Relaxed crystal structures

Ta2NbS6 (C2/m), relaxed in rev-vdW-DF2:
{"group": "C2/m", "cell": {"a": 15.699, "b": 3.356, "c": 7.133, "beta": 108.63}, "sites": [["Ta", "4i", 0.3436, 0, 0.685], ["Nb", "2a", 0, 0, 0], ["S", "4i", 0.1676, 0, 0.0739], ["S", "4i", 0.1714, 0, 0.5791], ["S", "4i", 0.5031, 0, 0.7429]]}

NbMoSe (P4/nmm), relaxed in rev-vdW-DF2:
{"group": "P4/nmm", "origin": 2, "cell": {"a": 3.32, "c": 9.957}, "sites": [["Mo", "2c", 0.25, 0.25, 0.072], ["Nb", "2c", 0.25, 0.25, 0.7688], ["Se", "2c", 0.25, 0.25, 0.3569]]}

Ta4NbRe2Se2 (I4/mmm), relaxed in rev-vdW-DF2:
{"group": "I4/mmm", "cell": {"a": 3.228, "c": 31.094}, "sites": [["Nb", "2a", 0, 0, 0], ["Re", "4e", 0, 0, 0.4487], ["Ta", "4e", 0, 0, 0.1001], ["Ta", "4e", 0, 0, 0.3422], ["Se", "4e", 0, 0, 0.2031]]}

Ta4Nb2RhSe2 (I4/mmm), relaxed in rev-vdW-DF2:
{"group": "I4/mmm", "cell": {"a": 3.323, "c": 29.724}, "sites": [["Rh", "2a", 0, 0, 0], ["Nb", "4e", 0, 0, 0.4477], ["Ta", "4e", 0, 0, 0.1044], ["Ta", "4e", 0, 0, 0.3416], ["Se", "4e", 0, 0, 0.2021]]}

Ta6NbPdSe (P4/nmm), relaxed in rev-vdW-DF2:
{"group": "P4/nmm", "origin": 2, "cell": {"a": 3.32, "c": 29.195}, "sites": [["Pd", "2c", 0.25, 0.25, 0.027], ["Ta", "2c", 0.25, 0.25, 0.9258], ["Ta", "2c", 0.25, 0.25, 0.1316], ["Ta", "2c", 0.25, 0.25, 0.8137], ["Nb", "2c", 0.25, 0.25, 0.2422], ["Ta", "2c", 0.25, 0.25, 0.7011], ["Ta", "2c", 0.25, 0.25, 0.3533], ["Ta", "2c", 0.25, 0.25, 0.5906], ["Se", "2c", 0.25, 0.25, 0.453]]}

Ta6NbPdSe (P4/nmm), relaxed in r2SCAN+rVV10:
{"group": "P4/nmm", "origin": 2, "cell": {"a": 3.317, "c": 29.226}, "sites": [["Pd", "2c", 0.25, 0.25, 0.0267], ["Ta", "2c", 0.25, 0.25, 0.9265], ["Ta", "2c", 0.25, 0.25, 0.1309], ["Ta", "2c", 0.25, 0.25, 0.8146], ["Nb", "2c", 0.25, 0.25, 0.2412], ["Ta", "2c", 0.25, 0.25, 0.7021], ["Ta", "2c", 0.25, 0.25, 0.3524], ["Ta", "2c", 0.25, 0.25, 0.5915], ["Se", "2c", 0.25, 0.25, 0.4511]]}

Ta6NbPdS (P4/nmm), relaxed in rev-vdW-DF2:
{"group": "P4/nmm", "origin": 2, "cell": {"a": 3.292, "c": 28.512}, "sites": [["Pd", "2c", 0.25, 0.25, 0.0279], ["Ta", "2c", 0.25, 0.25, 0.9232], ["Ta", "2c", 0.25, 0.25, 0.1359], ["Ta", "2c", 0.25, 0.25, 0.8078], ["Nb", "2c", 0.25, 0.25, 0.2503], ["Ta", "2c", 0.25, 0.25, 0.6913], ["Ta", "2c", 0.25, 0.25, 0.3649], ["Ta", "2c", 0.25, 0.25, 0.5746], ["S", "2c", 0.25, 0.25, 0.4606]]}

Nb7PdSe (P4/nmm), relaxed in rev-vdW-DF2:
{"group": "P4/nmm", "origin": 2, "cell": {"a": 3.325, "c": 29.103}, "sites": [["Pd", "2c", 0.25, 0.25, 0.0269], ["Nb", "2c", 0.25, 0.25, 0.9254], ["Nb", "2c", 0.25, 0.25, 0.1316], ["Nb", "2c", 0.25, 0.25, 0.8139], ["Nb", "2c", 0.25, 0.25, 0.2429], ["Nb", "2c", 0.25, 0.25, 0.7002], ["Nb", "2c", 0.25, 0.25, 0.354], ["Nb", "2c", 0.25, 0.25, 0.5889], ["Se", "2c", 0.25, 0.25, 0.4533]]}

TaNb6PdSe (P4/nmm), relaxed in rev-vdW-DF2:
{"group": "P4/nmm", "origin": 2, "cell": {"a": 3.323, "c": 29.176}, "sites": [["Pd", "2c", 0.25, 0.25, 0.0269], ["Nb", "2c", 0.25, 0.25, 0.9255], ["Nb", "2c", 0.25, 0.25, 0.1314], ["Nb", "2c", 0.25, 0.25, 0.8143], ["Nb", "2c", 0.25, 0.25, 0.2423], ["Nb", "2c", 0.25, 0.25, 0.7007], ["Nb", "2c", 0.25, 0.25, 0.3532], ["Ta", "2c", 0.25, 0.25, 0.5909], ["Se", "2c", 0.25, 0.25, 0.4528]]}
